Relaxed crystal structures

NaGeTaO5 (C2/c), relaxed in r2SCAN:
{"group": "C2/c", "cell": {"a": 6.853, "b": 8.912, "c": 7.413, "beta": 114.88}, "sites": [["Na", "4e", 0, 0.3265, 0.25], ["Ta", "4a", 0, 0, 0], ["Ge", "4e", 0, 0.6821, 0.25], ["O", "4e", 0, 0.0666, 0.25], ["O", "8f", 0.6957, 0.0607, 0.4109], ["O", "8f", 0.9027, 0.2059, 0.8883]]}

NaGeReO6 (P312), relaxed in r2SCAN:
{"group": "P312", "cell": {"a": 5.036, "c": 5.087}, "sites": [["Na", "1a", 0, 0, 0], ["Ge", "1d", "1/3", "2/3", 0.5], ["Re", "1f", "2/3", "1/3", 0.5], ["O", "6l", 0.3853, 0.0024, 0.2941]]}

NaGeOsO6 (P312), relaxed in r2SCAN:
{"group": "P312", "cell": {"a": 5.057, "c": 5.092}, "sites": [["Na", "1a", 0, 0, 0], ["Ge", "1d", "1/3", "2/3", 0.5], ["Os", "1f", "2/3", "1/3", 0.5], ["O", "6l", 0.3902, 0.0016, 0.293]]}

NaNpGeO6 (P312), relaxed in r2SCAN:
{"group": "P312", "cell": {"a": 5.216, "c": 5.061}, "sites": [["Na", "1a", 0, 0, 0], ["Ge", "1d", "1/3", "2/3", 0.5], ["Np", "1f", "2/3", "1/3", 0.5], ["O", "6l", 0.3585, -0.0176, 0.2924]]}

NaRhGeO4 (P4122), relaxed in r2SCAN:
{"group": "P4_122", "cell": {"a": 6.07, "c": 8.554}, "sites": [["Na", "4c", 0.2311, 0.2311, 0.375], ["Rh", "4a", 0, 0.2716, 0], ["Ge", "4b", 0.5, 0.2677, 0], ["O", "8d", 0.9375, 0.2668, 0.2365], ["O", "8d", 0.5177, 0.2685, 0.2269]]}

NaRhGeO4 (Imma), relaxed in r2SCAN:
{"group": "Imma", "cell": {"a": 5.837, "b": 6.327, "c": 8.534}, "sites": [["Na", "4e", 0, 0.25, 0.3632], ["Rh", "4a", 0, 0, 0], ["Ge", "4d", 0.25, 0.25, 0.75], ["O", "8h", 0, 0.9518, 0.24], ["O", "8i", 0.222, 0.25, 0.97]]}

NaGeIrO4 (P4122), relaxed in r2SCAN:
{"group": "P4_122", "cell": {"a": 6.105, "c": 8.63}, "sites": [["Na", "4c", 0.2271, 0.2271, 0.375], ["Ir", "4a", 0, 0.276, 0], ["Ge", "4b", 0.5, 0.272, 0], ["O", "8d", 0.9318, 0.2674, 0.2349], ["O", "8d", 0.5153, 0.2694, 0.2261]]}

NaRhGeO4 (Pnma), relaxed in r2SCAN:
{"group": "Pnma", "cell": {"a": 8.948, "b": 2.927, "c": 10.77}, "sites": [["Na", "4c", 0.7562, 0.25, 0.6615], ["Ge", "4c", 0.4162, 0.25, 0.1012], ["Rh", "4c", 0.4386, 0.25, 0.613], ["O", "4c", 0.2217, 0.25, 0.1577], ["O", "4c", 0.1122, 0.25, 0.4828], ["O", "4c", 0.5198, 0.25, 0.7984], ["O", "4c", 0.4155, 0.25, 0.4264]]}

NaRhGeO4 (Pmmn), relaxed in r2SCAN:
{"group": "Pmmn", "origin": 2, "cell": {"a": 5.869, "b": 11.198, "c": 5.156}, "sites": [["Na", "2a", 0.25, 0.25, 1.0273], ["Na", "2b", 0.25, 0.75, 0.3445], ["Rh", "4e", 0.25, -0.0033, -0.0018], ["Ge", "4d", 0, 0, 0.5], ["O", "4e", 0.25, 0.0879, 0.3394], ["O", "4e", 0.25, 0.9099, 0.6477], ["O", "8g", 0.0025, 0.0911, 0.8098]]}

NaRhGeO4 (P21/m), relaxed in r2SCAN:
{"group": "P2_1/m", "cell": {"a": 5.923, "b": 11.203, "c": 5.106, "beta": 89.9}, "sites": [["Na", "2e", 0.8645, 0.25, 0.788], ["Na", "2e", 0.3597, 0.25, 0.3867], ["Rh", "4f", 0.8712, 0.9981, 0.7492], ["Ge", "4f", 0.3739, 0.0014, 0.7526], ["O", "4f", 0.8623, 0.0889, 0.092], ["O", "4f", 0.3925, 0.0899, 0.0819], ["O", "4f", 0.6095, 0.09, 0.5767], ["O", "4f", 0.1379, 0.0921, 0.5992]]}
